Relaxed structures from a DFT study of these cases:
- tricarbonyl(trimethylenemethane)ruthenium adsorbed on a full inhibitor layer of butyltrihydroxysilane (bound by Si(nBu)(OH)3 + H* → SiC4H11O2* + H2O; 2.8 per nm²) on amorphous SiO2 with 4.1 OH per nm²
- the reaction O-H* + Ru(tmm)(CO)3 → O-Ru(CO)3(tmm·H)* (Ru(tmm)(CO)3 = tricarbonyl(trimethylenemethane)ruthenium) at a full inhibitor layer of butyltrihydroxysilane (bound by Si(nBu)(OH)3 + H* → SiC4H11O2* + H2O; 2.8 per nm²) on amorphous SiO2 with 4.1 OH per nm²
- the reaction [C4H11O2Si]* + Ru(tmm)(CO)3 → [C4H11O2Si]Ru(tmm)(CO)2* + CO (Ru(tmm)(CO)3 = tricarbonyl(trimethylenemethane)ruthenium) at a full inhibitor layer of butyltrihydroxysilane (bound by Si(nBu)(OH)3 + H* → SiC4H11O2* + H2O; 2.8 per nm²) on amorphous SiO2 with 4.1 OH per nm²
- the reaction Ru(tmm)(CO)3 → Ru(tmm)(CO)2* + CO (Ru(tmm)(CO)3 = tricarbonyl(trimethylenemethane)ruthenium) at a full inhibitor layer of butyltrihydroxysilane (bound by Si(nBu)(OH)3 + H* → SiC4H11O2* + H2O; 2.8 per nm²) on amorphous SiO2 with 4.1 OH per nm²
- tricarbonyl(trimethylenemethane)ruthenium adsorbed on a full inhibitor layer of butyltrihydroxysilane (bound by Si(nBu)(OH)3 + H* → SiC4H11O2* + H2O; 2.8 per nm²), less one molecule per cell, on amorphous SiO2 with 4.1 OH per nm²
- the reaction O-H* + Ru(tmm)(CO)3 → O-Ru(CO)3(tmm·H)* (Ru(tmm)(CO)3 = tricarbonyl(trimethylenemethane)ruthenium) at a full inhibitor layer of butyltrihydroxysilane (bound by Si(nBu)(OH)3 + H* → SiC4H11O2* + H2O; 2.8 per nm²), less one molecule per cell, on amorphous SiO2 with 4.1 OH per nm²
- the reaction Ru(tmm)(CO)3 → Ru(tmm)(CO)2* + CO (Ru(tmm)(CO)3 = tricarbonyl(trimethylenemethane)ruthenium) at a full inhibitor layer of butyltrihydroxysilane (bound by Si(nBu)(OH)3 + H* → SiC4H11O2* + H2O; 2.8 per nm²), less one molecule per cell, on amorphous SiO2 with 4.1 OH per nm²
- the reaction [C4H11O2Si]* + Ru(tmm)(CO)3 → [C4H11O2Si]Ru(tmm)(CO)2* + CO (Ru(tmm)(CO)3 = tricarbonyl(trimethylenemethane)ruthenium) at a full inhibitor layer of butyltrihydroxysilane (bound by Si(nBu)(OH)3 + H* → SiC4H11O2* + H2O; 2.8 per nm²), less one molecule per cell, on amorphous SiO2 with 4.1 OH per nm²

They can include metastable forms and reference structures, such as a clean host or a free molecule. Learned potentials proposed many of the starting structures, and made any amorphous part.

A slab (C23H58O71RuSi33), relaxed in r2SCAN+rVV10 with the first 34 atoms held:
186
Lattice="12.0481 0 0 -0.1842 12.0409 0 0 0 30" pbc="T T F"
H 6.495 8.504 6
H 1.397 2.37 6.221
H 5.891 4.253 6.189
H 11.44 11.547 6.236
O 0.269 11.591 6.618
O 0.771 2.226 6.933
O 8.161 3.645 7.092
H 10.633 4.226 7.212
Si 6.606 3.958 7.436
Si 6.571 8.685 7.449
Si 0.771 0.764 7.654
O 7.192 10.182 7.744
H 2.94 4.14 7.884
Si 9.444 3.98 8.027
O 5.941 2.668 8.148
O 7.549 7.546 8.092
O 5.076 8.57 8.086
O 2.237 0.405 8.21
O 6.488 5.182 8.481
O 9.145 0.083 8.704
O 11.695 0.874 8.784
O 9.067 5.368 8.81
O 3.884 10.753 8.875
O 9.703 2.679 8.951
Si 7.654 6.183 8.968
Si 7.948 10.878 9.001
Si 3.326 0.06 9.346
Si 10.2 1.178 9.301
Si 4.285 9.267 9.312
O 8.806 9.659 9.647
O 2.968 8.441 9.835
O 6.863 11.426 10.101
O 5.329 9.28 10.562
O 2.308 11.819 10.685
Si 3.013 4.302 9.339
O 2.994 5.895 9.506
O 4.47 1.168 9.664
Si 5.37 2.518 9.678
O 4.389 3.754 9.983
O 1.81 3.594 10.168
O 7.309 6.468 10.515
Si 2.827 7.036 10.607
O 6.52 2.629 10.843
O 10.316 1.072 10.898
Si 9.198 9.481 11.211
O 1.392 6.822 11.328
O 10.687 10.017 11.427
O 11.724 3.24 11.532
O 4.115 7.048 11.622
Si 1.288 3.332 11.681
O 9.012 7.975 11.735
Si 7.095 11.482 11.707
O 9.045 3.162 11.84
Si 10.458 2.322 11.915
Si 4.971 8.42 11.926
Si 7.677 7.078 11.959
Si 1.998 0.314 12.121
O 7.948 0.852 12.055
Si 7.59 2.419 12.053
O 8.176 10.359 12.104
O 1.981 1.953 12.25
O 0.286 11.903 12.279
O 6.405 7.951 12.516
O 1.629 4.599 12.658
Si 11.471 10.613 12.704
O 5.841 11.309 12.709
Si 1.094 6.142 12.785
O 3.967 9.281 12.853
O 8.036 5.932 13.013
O 0.439 9.43 13.114
O 11.611 6.179 13.338
O 2.704 11.64 13.271
O 10.725 1.793 13.4
H 4.633 5.905 13.424
O 7.176 2.736 13.589
H 9.316 3.793 13.789
O 1.857 7.172 13.803
O 10.411 11.173 13.815
Si 3.338 10.297 13.955
O 5.024 5.304 14.063
Si 1.106 8.545 14.309
H 7.947 10.253 14.428
Si 5.939 11.264 14.368
Si 10.358 0.625 14.462
H 1.793 2.167 14.613
O 9.308 4.278 14.622
Si 8.49 5.695 14.554
O 8.813 0.89 14.837
O 6.249 0.718 14.928
Si 7.448 1.79 14.92
Si 11.229 6.627 14.895
H 5.426 8.186 14.943
O 2.25 9.527 14.885
O 7.083 10.239 14.851
O 4.525 10.743 14.93
O 9.623 6.772 15.013
O 11.876 8.105 15.193
O 1.276 2.501 15.352
O 7.225 5.747 15.522
Si 5.577 5.863 15.498
O 11.328 0.748 15.723
C 5.093 7.614 15.814
H 3.998 7.666 15.832
O 11.915 5.593 15.918
H 1.958 11.683 16.091
H 1.929 3.872 16.238
O 7.404 2.615 16.274
Si 0.577 1.456 16.434
H 9.787 3.824 16.366
O 5.105 4.82 16.669
O 2.205 4.649 16.767
H 4.141 4.768 16.808
H 9.884 10.591 16.797
C 1.784 0.181 16.975
O 1.785 7.158 17.015
H 5.408 9.345 17.048
Si 1.012 5.712 17.119
H 6.756 8.231 17.061
C 5.662 8.279 17.077
H 8.578 9.435 17.075
H 7.712 11.8 17.068
O 9.695 3.47 17.266
H 2.662 0.703 17.372
C 9.139 10.255 17.524
H 11.225 2.765 17.601
H 2.566 9.711 17.63
H 0.248 10.644 17.587
O 0.075 2.37 17.664
Si 8.153 3.034 17.679
H 1.552 7.823 17.669
H 6.469 4.479 17.825
H 10.212 6.02 17.92
C 8.233 11.404 17.946
H 10.053 0.75 18.021
C 1.081 11.22 18.01
H 3.697 2.884 18.125
O 7.291 4.253 18.3
H 4.061 7.568 18.318
C 5.146 7.693 18.386
H 9.686 9.856 18.383
H 5.297 2.044 18.458
H 5.555 6.688 18.537
C 2.167 10.263 18.49
C 9.195 0.475 18.641
H 11.038 7.405 18.603
H 7.449 11.035 18.618
C 0.118 5.544 18.729
C 4.307 2.306 18.808
C 10.847 6.333 18.754
H 11.964 4.486 18.919
H 3.008 10.847 18.88
H 0.669 11.761 18.871
C 8.354 1.718 18.965
H 8.133 6.654 19.209
H 7.367 1.424 19.34
H 0.772 8.768 19.251
H 0.773 5.879 19.54
H 5.042 9.561 19.48
H 9.618 0.07 19.567
H 1.763 2.514 19.58
C 5.496 8.571 19.58
C 1.67 9.312 19.571
H 6.576 8.709 19.66
C 3.652 1.458 19.756
H 8.808 2.27 19.799
H 2.428 8.581 19.859
C 10.06 6.145 20.045
H 8.969 8.017 19.97
C 8.765 6.945 20.051
H 9.834 5.08 20.165
C 2.409 1.961 20.251
O 3.227 5.884 20.253
H 5.503 0.555 20.444
C 3.622 4.838 20.509
H 5.147 8.134 20.518
H 1.381 9.863 20.469
C 4.505 0.86 20.735
Ru 4.24 3.082 20.916
H 10.686 6.427 20.9
H 8.194 6.78 20.966
H 1.919 1.43 21.059
C 6.08 3.561 21.184
O 7.169 3.833 21.399
H 4.056 0.297 21.544
C 3.791 3.118 22.771
O 3.484 3.102 23.873

A slab (C23H58O71RuSi33), relaxed in r2SCAN+rVV10 with the first 34 atoms held:
186
Lattice="12.0481 0 0 -0.1842 12.0409 0 0 0 30" pbc="T T F"
H 6.495 8.504 6
H 1.397 2.37 6.221
H 5.891 4.253 6.189
H 11.44 11.547 6.236
O 0.269 11.591 6.618
O 0.771 2.226 6.933
O 8.161 3.645 7.092
H 10.633 4.226 7.212
Si 6.606 3.958 7.436
Si 6.571 8.685 7.449
Si 0.771 0.764 7.654
O 7.192 10.182 7.744
H 2.94 4.14 7.884
Si 9.444 3.98 8.027
O 5.941 2.668 8.148
O 7.549 7.546 8.092
O 5.076 8.57 8.086
O 2.237 0.405 8.21
O 6.488 5.182 8.481
O 9.145 0.083 8.704
O 11.695 0.874 8.784
O 9.067 5.368 8.81
O 3.884 10.753 8.875
O 9.703 2.679 8.951
Si 7.654 6.183 8.968
Si 7.948 10.878 9.001
Si 3.326 0.06 9.346
Si 10.2 1.178 9.301
Si 4.285 9.267 9.312
O 8.806 9.659 9.647
O 2.968 8.441 9.835
O 6.863 11.426 10.101
O 5.329 9.28 10.562
O 2.308 11.819 10.685
Si 3.011 4.311 9.333
O 2.998 5.904 9.477
O 4.472 1.166 9.664
Si 5.364 2.52 9.672
O 4.379 3.75 9.985
O 1.795 3.632 10.169
O 7.332 6.464 10.52
Si 2.858 7.031 10.597
O 6.527 2.638 10.823
O 10.323 1.082 10.903
Si 9.226 9.486 11.201
O 1.427 6.806 11.337
O 10.718 10.027 11.404
O 11.731 3.244 11.563
O 4.155 7.032 11.578
Si 1.302 3.326 11.681
O 9.053 7.978 11.725
Si 7.105 11.471 11.705
Si 10.464 2.323 11.931
O 9.046 3.157 11.87
Si 4.993 8.394 11.927
O 7.94 0.853 12.044
Si 7.583 2.417 12.038
Si 7.7 7.103 11.951
Si 2.028 0.316 12.134
O 8.209 10.368 12.099
O 2.003 1.95 12.206
O 0.319 11.892 12.326
O 6.459 8.01 12.489
O 1.63 4.58 12.69
Si 11.483 10.606 12.701
O 5.868 11.28 12.723
Si 1.124 6.134 12.789
O 3.977 9.247 12.854
O 8.046 5.973 13.031
O 0.418 9.401 13.137
O 2.757 11.628 13.259
O 10.749 1.79 13.422
O 11.645 6.184 13.361
O 7.123 2.744 13.562
H 9.158 3.824 13.838
O 1.891 7.16 13.818
O 10.384 11.16 13.782
Si 3.373 10.282 13.946
Si 1.131 8.541 14.319
H 7.942 10.203 14.345
Si 10.309 0.599 14.439
Si 5.959 11.252 14.379
O 4.853 6.471 14.472
H 3.902 6.63 14.495
Si 8.474 5.778 14.58
O 9.229 4.323 14.661
O 8.765 0.915 14.769
H 0.426 2.94 14.837
O 6.21 0.717 14.929
Si 7.397 1.801 14.896
Si 11.267 6.625 14.919
O 2.275 9.524 14.88
O 7.151 10.291 14.886
O 4.562 10.687 14.94
O 9.666 6.792 15.041
O -0.113 8.084 15.244
O 1.055 2.485 15.409
O 7.21 5.94 15.532
O 11.211 0.676 15.752
O 11.952 5.567 15.931
Si 5.65 6.314 15.892
H 1.858 11.743 16.042
H 1.965 3.768 16.147
O 7.357 2.652 16.236
H 5.988 8.683 16.327
H 9.728 3.871 16.397
Si 0.415 1.414 16.508
O 2.285 4.572 16.608
H 4.14 4.86 16.746
O 5.103 5.02 16.744
C 5.568 7.852 16.902
C 1.74 0.228 16.953
O 1.929 7.067 16.952
H 4.498 8.075 17.015
Si 1.127 5.64 17.061
H 9.422 0.528 17.302
H 2.625 0.784 17.28
O 9.631 3.499 17.289
H 10.056 10.188 17.354
H 8.393 9.644 17.529
H 2.591 9.77 17.489
H 7.589 12.011 17.466
H 11.052 2.645 17.724
Si 8.082 3.048 17.66
H 1.791 7.708 17.654
H 0.269 10.688 17.681
O 11.895 2.149 17.831
H 3.966 2.746 17.933
H 6.394 4.485 17.86
C 8.644 0.315 18.039
C 1.14 11.259 18.027
C 9.273 9.975 18.087
H 10.402 5.937 18.19
H 7.31 7.699 18.178
O 7.24 4.269 18.299
C 6.222 7.779 18.284
C 2.254 10.286 18.395
H 5.423 1.767 18.472
H 6.22 9.9 18.648
C 4.453 2.181 18.718
C 0.374 5.344 18.718
H 9.611 9.141 18.706
C 8.284 1.598 18.794
H 0.186 4.268 18.794
H 5.907 6.87 18.806
H 3.122 10.848 18.756
C 8.956 11.214 18.916
H 0.814 11.794 18.926
C 11.119 6.101 19.002
H 11.305 7.183 19.034
C 5.874 8.986 19.148
H 0.892 8.769 19.154
H 4.783 9.07 19.2
H 1.904 2.741 19.279
H 7.397 1.448 19.416
H 9.09 1.858 19.494
H 1.116 5.57 19.491
C 1.809 9.288 19.458
H 9.851 11.545 19.457
C 3.646 1.515 19.693
O 3.689 5.976 19.679
H 2.574 8.539 19.674
H 8.204 10.979 19.677
H 8.461 6.306 19.861
C 2.442 2.198 20.046
C 3.953 4.935 20.084
H 10.247 4.595 20.25
C 10.478 5.665 20.315
H 1.572 9.795 20.396
H 7.538 8.856 20.533
H 5.34 0.502 20.596
C 9.215 6.446 20.639
C 6.447 8.903 20.554
Ru 4.34 3.183 20.725
H 9.433 7.515 20.714
C 4.365 0.936 20.785
H 1.84 1.812 20.86
C 6.207 3.466 21.083
H 11.208 5.773 21.124
H 6.093 8.003 21.064
H 6.16 9.765 21.16
O 7.308 3.602 21.355
H 3.808 0.513 21.612
H 8.777 6.129 21.586
C 3.767 3.476 22.524
O 3.39 3.619 23.595

A slab (C23H58O71RuSi33), relaxed in r2SCAN+rVV10 with the first 34 atoms held:
186
Lattice="12.0481 0 0 -0.1842 12.0409 0 0 0 30" pbc="T T F"
H 6.495 8.504 6
H 1.397 2.37 6.221
H 5.891 4.253 6.189
H 11.44 11.547 6.236
O 0.269 11.591 6.618
O 0.771 2.226 6.933
O 8.161 3.645 7.092
H 10.633 4.226 7.212
Si 6.606 3.958 7.436
Si 6.571 8.685 7.449
Si 0.771 0.764 7.654
O 7.192 10.182 7.744
H 2.94 4.14 7.884
Si 9.444 3.98 8.027
O 5.941 2.668 8.148
O 7.549 7.546 8.092
O 5.076 8.57 8.086
O 2.237 0.405 8.21
O 6.488 5.182 8.481
O 9.145 0.083 8.704
O 11.695 0.874 8.784
O 9.067 5.368 8.81
O 3.884 10.753 8.875
O 9.703 2.679 8.951
Si 7.654 6.183 8.968
Si 7.948 10.878 9.001
Si 3.326 0.06 9.346
Si 10.2 1.178 9.301
Si 4.285 9.267 9.312
O 8.806 9.659 9.647
O 2.968 8.441 9.835
O 6.863 11.426 10.101
O 5.329 9.28 10.562
O 2.308 11.819 10.685
Si 3.025 4.314 9.327
O 3.087 5.906 9.476
O 4.48 1.154 9.665
Si 5.367 2.509 9.671
O 4.371 3.725 9.995
O 1.778 3.657 10.13
O 7.303 6.466 10.513
Si 2.869 7.031 10.585
O 6.526 2.635 10.823
O 10.303 1.08 10.904
O 1.398 6.792 11.23
Si 9.232 9.461 11.188
O 10.733 9.981 11.36
O 11.708 3.261 11.511
Si 1.276 3.354 11.641
O 4.115 7.075 11.632
O 9.039 7.954 11.712
Si 7.116 11.431 11.743
Si 10.463 2.329 11.92
O 9.035 3.15 11.863
Si 7.671 7.11 11.94
Si 4.969 8.436 11.946
Si 7.574 2.406 12.039
Si 1.96 0.349 12.086
O 7.904 0.84 12.065
O 8.247 10.355 12.085
O 1.97 1.975 12.168
O 0.254 11.921 12.209
O 6.43 8.004 12.496
O 1.63 4.605 12.63
Si 11.449 10.634 12.643
Si 1.109 6.15 12.692
O 3.976 9.344 12.849
O 5.989 11.168 12.887
O 8.001 5.965 13.014
O 11.624 6.199 13.244
O 0.372 9.452 13.151
O 2.619 11.672 13.27
O 10.758 1.828 13.418
O 7.137 2.763 13.564
H 9.18 3.802 13.694
O 1.87 7.204 13.686
O 10.37 11.221 13.704
Si 3.302 10.337 13.932
Si 1.106 8.539 14.267
Si 10.344 0.63 14.428
Si 8.507 5.708 14.52
O 9.239 4.25 14.551
Si 5.925 11.255 14.555
O 8.81 0.945 14.826
O 4.722 5.36 14.846
Si 11.306 6.534 14.833
O 6.245 0.782 14.949
Si 7.447 1.844 14.904
O 2.24 9.519 14.856
O 4.378 10.927 14.943
H 2.353 0.872 14.982
O 9.707 6.69 15.009
H 4.04 4.783 15.229
O -0.08 7.985 15.218
O 5.462 7.806 15.258
H 6.124 8.522 15.304
O 6.83 10.284 15.435
O 1.755 1.461 15.455
O 7.28 5.88 15.549
H 2.787 6.727 15.632
H 9.024 8.775 15.621
H 9.28 10.513 15.615
O 11.274 0.615 15.728
H 2.057 3.22 15.754
O -0.054 5.403 15.75
Si 5.671 6.28 15.784
O 2.317 4.151 15.879
H 10.161 3.487 16.122
C 9.387 9.614 16.203
O 7.446 2.723 16.25
O 2.263 6.654 16.438
H 10.449 9.451 16.41
Si 0.633 0.892 16.518
Si 1.38 5.283 16.592
H 0.758 10.524 16.781
O 9.995 3.025 16.96
H 7.837 5.306 17.143
H 7.921 7.768 17.437
C 4.79 9.51 17.427
C 0.966 11.398 17.408
C 5.801 0.073 17.541
O 0.382 2.122 17.542
H 11.53 2.505 17.491
Si 8.439 3.192 17.481
O 3.733 9.104 17.531
C 8.702 9.75 17.51
H 9.092 11.851 17.549
C 5.304 6.083 17.595
Ru 6.502 10.404 17.577
H 2.05 11.394 17.564
O 5.203 1.028 17.712
H 3.977 4.377 17.655
H 5.657 3.937 17.788
H 4.465 6.755 17.803
O 8.156 4.744 17.866
C 7.947 8.678 18.025
C 4.925 4.686 18.104
C 8.63 11.033 18.092
H 10.862 5.326 18.243
H 6.149 6.465 18.18
H 11.688 6.865 18.332
C 0.963 5.142 18.387
H 11.214 11.443 18.622
H 0.928 4.096 18.695
C 11.692 5.843 18.735
H 7.89 1.204 18.823
H 0.007 9.127 18.76
C 0.24 11.262 18.754
H 1.791 5.606 18.937
C 8.229 2.22 19.035
H 7.828 8.533 19.093
H 8.607 11.155 19.169
H 0.772 0.01 19.429
H 10.305 1.683 19.354
C 0.419 9.902 19.417
C 6.273 10.427 19.416
H 1.488 9.679 19.511
H 7.415 2.7 19.591
C 4.794 4.655 19.623
H 3.302 3.084 19.718
C 9.495 2.182 19.9
H 4.956 2.508 19.897
H 4.121 5.462 19.936
H 9.848 3.204 20.086
H 5.77 4.885 20.067
H 9.257 5.958 20.079
H 10.012 7.55 20.13
C 4.277 3.324 20.152
C 11.417 5.909 20.232
C 10.063 6.536 20.538
H 11.466 4.896 20.648
O 6.131 10.459 20.551
H 0.17 6.475 20.722
H 10.729 10.067 20.703
C 11.797 9.843 20.783
H 8.961 0.448 21.055
C 9.294 1.478 21.236
H 4.166 3.34 21.238
H 11.895 8.859 21.244
H 11.384 0.999 21.537
H 0.187 10.577 21.464
H 9.876 6.6 21.611
H 8.479 1.965 21.782
C 10.561 1.469 22.08
H 10.869 2.488 22.327
H 10.422 0.925 23.015

A slab (C23H58O71RuSi33), relaxed in r2SCAN+rVV10 with the first 34 atoms held:
186
Lattice="12.0481 0 0 -0.1842 12.0409 0 0 0 30" pbc="T T F"
H 6.495 8.504 6
H 1.397 2.37 6.221
H 5.891 4.253 6.189
H 11.44 11.547 6.236
O 0.269 11.591 6.618
O 0.771 2.226 6.933
O 8.161 3.645 7.092
H 10.633 4.226 7.212
Si 6.606 3.958 7.436
Si 6.571 8.685 7.449
Si 0.771 0.764 7.654
O 7.192 10.182 7.744
H 2.94 4.14 7.884
Si 9.444 3.98 8.027
O 5.941 2.668 8.148
O 7.549 7.546 8.092
O 5.076 8.57 8.086
O 2.237 0.405 8.21
O 6.488 5.182 8.481
O 9.145 0.083 8.704
O 11.695 0.874 8.784
O 9.067 5.368 8.81
O 3.884 10.753 8.875
O 9.703 2.679 8.951
Si 7.654 6.183 8.968
Si 7.948 10.878 9.001
Si 3.326 0.06 9.346
Si 10.2 1.178 9.301
Si 4.285 9.267 9.312
O 8.806 9.659 9.647
O 2.968 8.441 9.835
O 6.863 11.426 10.101
O 5.329 9.28 10.562
O 2.308 11.819 10.685
Si 3.025 4.316 9.327
O 3.08 5.907 9.486
O 4.48 1.155 9.665
Si 5.367 2.51 9.672
O 4.371 3.726 9.994
O 1.776 3.659 10.127
O 7.302 6.467 10.513
Si 2.864 7.034 10.593
O 6.525 2.634 10.828
O 10.302 1.081 10.904
O 1.397 6.797 11.248
Si 9.23 9.461 11.189
O 10.73 9.983 11.358
O 11.709 3.264 11.51
Si 1.277 3.357 11.638
O 4.112 7.08 11.639
O 9.037 7.953 11.714
Si 7.116 11.431 11.742
Si 10.464 2.331 11.919
O 9.037 3.152 11.859
Si 7.668 7.111 11.94
Si 4.967 8.441 11.948
Si 7.577 2.406 12.042
Si 1.956 0.355 12.08
O 7.905 0.839 12.068
O 8.247 10.356 12.087
O 1.974 1.98 12.163
O 0.248 11.933 12.194
O 6.429 8.008 12.497
O 1.635 4.603 12.632
Si 11.454 10.641 12.634
Si 1.113 6.145 12.709
O 3.973 9.355 12.846
O 5.986 11.165 12.881
O 7.994 5.965 13.016
O 0.396 9.464 13.12
O 11.632 6.181 13.276
O 2.609 11.682 13.268
O 10.761 1.833 13.417
O 7.156 2.759 13.572
H 9.185 3.809 13.707
O 1.868 7.204 13.705
O 10.386 11.222 13.709
Si 3.296 10.35 13.925
Si 1.103 8.552 14.253
Si 10.368 0.632 14.435
Si 8.503 5.718 14.522
Si 5.921 11.249 14.548
O 9.245 4.264 14.559
O 8.834 0.942 14.844
O 2.242 9.521 14.849
O 6.264 0.772 14.946
H 2.378 1.049 14.94
Si 7.463 1.834 14.908
O 4.756 5.301 14.851
Si 11.296 6.561 14.851
O 4.37 10.944 14.937
O 9.695 6.712 15.005
H 3.991 4.823 15.217
O 5.433 7.785 15.249
O -0.099 8.025 15.197
H 6.088 8.508 15.299
O 1.743 1.622 15.384
O 6.808 10.263 15.428
O 7.279 5.886 15.556
H 9.001 8.787 15.6
H 9.225 10.53 15.593
O 11.328 0.62 15.716
H 2.056 3.344 15.7
H 2.755 6.859 15.693
O -0.079 5.474 15.831
Si 5.664 6.262 15.782
O 2.314 4.273 15.854
H 10.136 3.501 16.112
C 9.356 9.632 16.178
O 7.445 2.71 16.257
H 10.424 9.488 16.37
Si 0.68 0.997 16.482
O 2.233 6.756 16.497
Si 1.379 5.365 16.632
H 1.389 10.761 16.643
O 9.986 3.029 16.948
H 7.832 5.295 17.152
H 7.926 7.761 17.422
C 4.763 9.503 17.412
C 1.177 11.565 17.355
C 5.773 0.049 17.532
O 0.377 2.202 17.518
H 11.512 2.558 17.472
Si 8.436 3.182 17.486
O 3.699 9.114 17.509
C 8.682 9.754 17.492
H 9.051 11.859 17.541
C 5.295 6.079 17.595
Ru 6.48 10.386 17.568
O 5.168 1.001 17.694
H 3.974 4.369 17.675
H 5.657 3.935 17.778
H 4.456 6.749 17.806
H 2.147 11.844 17.786
O 8.141 4.731 17.876
C 7.946 8.671 18.011
H 11.288 10.891 18.04
C 4.929 4.68 18.109
C 8.601 11.033 18.082
H 6.141 6.467 18.175
H 0.845 8.994 18.335
C 1.048 5.13 18.435
H 10.933 5.11 18.357
C 0.241 11.054 18.455
H 1.157 4.072 18.685
H 11.603 6.695 18.665
H 7.791 1.23 18.84
C 11.725 5.63 18.906
C 8.246 2.201 19.041
H 1.844 5.663 18.969
H 7.833 8.526 19.08
C 0.71 9.76 19.107
H 10.244 1.388 19.249
H 8.587 11.147 19.161
H 0.123 11.829 19.222
C 6.242 10.393 19.408
C 4.825 4.643 19.63
H 1.7 9.916 19.552
H 7.524 2.751 19.657
H 3.38 3.03 19.737
H 10.797 9.082 19.728
C 9.552 2.014 19.824
H 5.052 2.503 19.901
H 10.059 2.978 19.944
H 4.138 5.433 19.957
H 5.804 4.895 20.056
C 4.351 3.299 20.163
C 11.781 9.272 20.168
H 9.341 5.309 20.287
C 11.504 5.427 20.401
O 6.082 10.405 20.541
H 11.674 4.37 20.637
H 0.07 8.346 20.636
H 9.95 6.911 20.678
C 10.11 5.844 20.85
H 0.217 5.982 20.962
H 11.651 10.018 20.956
H 8.817 0.436 21.092
C 9.337 1.397 21.201
H 4.249 3.31 21.25
H 11.322 0.551 21.403
H 8.661 2.038 21.777
H 9.953 5.651 21.914
C 10.641 1.199 21.96
H 11.15 2.153 22.114
H 10.474 0.747 22.939

A slab (C16H52O68Si33), relaxed in r2SCAN+rVV10 with the first 34 atoms held:
169
Lattice="12.0481 0 0 -0.1842 12.0409 0 0 0 30" pbc="T T F"
H 6.495 8.504 6
H 1.397 2.37 6.221
H 5.891 4.253 6.189
H 11.44 11.547 6.235
O 0.269 11.591 6.618
O 0.771 2.226 6.933
O 8.161 3.645 7.092
H 10.633 4.226 7.212
Si 6.606 3.958 7.436
Si 6.571 8.685 7.449
Si 0.771 0.764 7.654
O 7.192 10.182 7.744
H 2.94 4.14 7.884
Si 9.444 3.98 8.027
O 5.941 2.668 8.148
O 7.549 7.546 8.092
O 5.076 8.57 8.086
O 2.237 0.405 8.21
O 6.488 5.182 8.481
O 9.145 0.083 8.704
O 11.695 0.874 8.784
O 9.067 5.368 8.81
O 3.884 10.753 8.875
O 9.703 2.679 8.951
Si 7.654 6.183 8.968
Si 7.948 10.878 9.001
Si 3.326 0.06 9.346
Si 10.2 1.178 9.301
Si 4.285 9.267 9.312
O 8.806 9.659 9.647
O 2.968 8.441 9.835
O 6.863 11.426 10.101
O 5.329 9.28 10.562
O 2.308 11.819 10.685
Si 3.014 4.313 9.334
O 3.019 5.907 9.488
O 4.474 1.164 9.662
Si 5.365 2.519 9.672
O 4.379 3.747 9.985
O 1.794 3.643 10.166
O 7.323 6.466 10.52
Si 2.84 7.034 10.601
O 6.528 2.641 10.82
O 10.322 1.076 10.901
Si 9.207 9.487 11.208
O 1.403 6.806 11.32
O 10.696 10.03 11.419
O 11.73 3.246 11.549
O 4.122 7.046 11.619
Si 1.299 3.335 11.678
O 9.024 7.983 11.738
Si 7.096 11.484 11.704
O 9.051 3.159 11.85
Si 10.467 2.322 11.921
Si 4.982 8.415 11.928
O 7.937 0.86 12.046
Si 7.586 2.429 12.035
Si 7.692 7.08 11.963
Si 2.011 0.324 12.126
O 8.185 10.368 12.103
O 1.997 1.957 12.2
O 0.299 11.904 12.302
O 6.42 7.956 12.516
O 1.624 4.594 12.682
Si 11.468 10.622 12.705
O 5.845 11.296 12.705
Si 1.103 6.144 12.781
O 3.979 9.262 12.869
O 8.078 5.945 13.021
O 0.408 9.423 13.138
O 11.624 6.181 13.349
O 2.726 11.632 13.258
O 10.745 1.799 13.415
H 4.521 5.949 13.469
O 7.143 2.766 13.558
H 9.271 3.741 13.803
O 1.867 7.181 13.792
O 10.385 11.18 13.797
O 5.107 5.391 13.989
Si 3.349 10.297 13.953
Si 1.112 8.548 14.315
H 7.935 10.253 14.336
Si 5.938 11.276 14.363
Si 10.312 0.622 14.45
O 9.353 4.26 14.611
Si 8.522 5.673 14.557
O 8.765 0.928 14.774
O 6.204 0.74 14.903
Si 7.397 1.817 14.888
Si 11.259 6.611 14.914
O 2.254 9.535 14.886
O 7.128 10.306 14.859
O 4.538 10.728 14.932
H 0.436 3.078 14.969
O 9.655 6.735 15.059
O 11.91 8.082 15.23
H 5.784 8.276 15.308
O 1.049 2.541 15.483
O 7.25 5.693 15.516
Si 5.606 5.86 15.474
O 11.214 0.713 15.763
H 4.144 7.809 15.765
O -0.074 5.561 15.913
C 5.204 7.596 15.94
O 7.339 2.665 16.224
H 1.91 11.844 16.223
H 1.981 3.797 16.252
H 9.642 3.851 16.46
Si 0.372 1.48 16.567
O 5.084 4.804 16.609
O 2.284 4.617 16.696
H 4.115 4.724 16.708
O 1.89 7.118 16.985
C 1.68 0.308 17.103
Si 1.106 5.68 17.086
H 9.997 10.261 17.178
H 9.361 0.553 17.27
H 6.282 9.855 17.253
O 9.524 3.532 17.369
C 5.54 7.851 17.42
H 7.566 11.938 17.442
H 2.51 0.875 17.541
H 4.556 9.759 17.483
H 1.623 7.804 17.603
H 8.457 9.52 17.599
H 2.391 9.791 17.617
Si 7.98 3.017 17.697
H 6.534 7.448 17.657
H 0.115 10.782 17.677
H 10.952 2.693 17.767
C 5.504 9.324 17.808
O 11.804 2.213 17.866
H 6.296 4.451 17.858
C 8.605 0.284 18.011
H 10.329 5.913 18.025
H 4.835 7.291 18.045
C 9.353 9.983 18.019
C 0.972 11.316 18.107
O 7.075 4.165 18.377
C 2.026 10.298 18.518
H 9.876 9.223 18.601
C 0.279 5.449 18.72
C 8.175 1.535 18.787
C 10.991 6.195 18.849
H 11.147 7.278 18.755
H 0.118 4.377 18.867
H 2.895 10.818 18.936
C 9.005 11.205 18.862
H 0.591 11.831 18.996
H 0.6 8.786 19.16
C 5.693 9.532 19.303
H 7.257 1.351 19.352
H 8.274 6.348 19.447
H 9.904 11.582 19.364
H 8.941 1.79 19.532
H 0.968 5.76 19.515
C 1.501 9.288 19.53
H 6.634 9.09 19.644
H 5.708 10.593 19.566
H 8.302 10.928 19.654
H 2.245 8.524 19.772
H 4.887 9.059 19.87
H 10.109 4.823 20.231
C 10.27 5.905 20.16
H 9.074 7.715 20.239
C 8.936 6.631 20.269
H 1.218 9.778 20.464
H 10.92 6.175 21
H 8.425 6.387 21.202
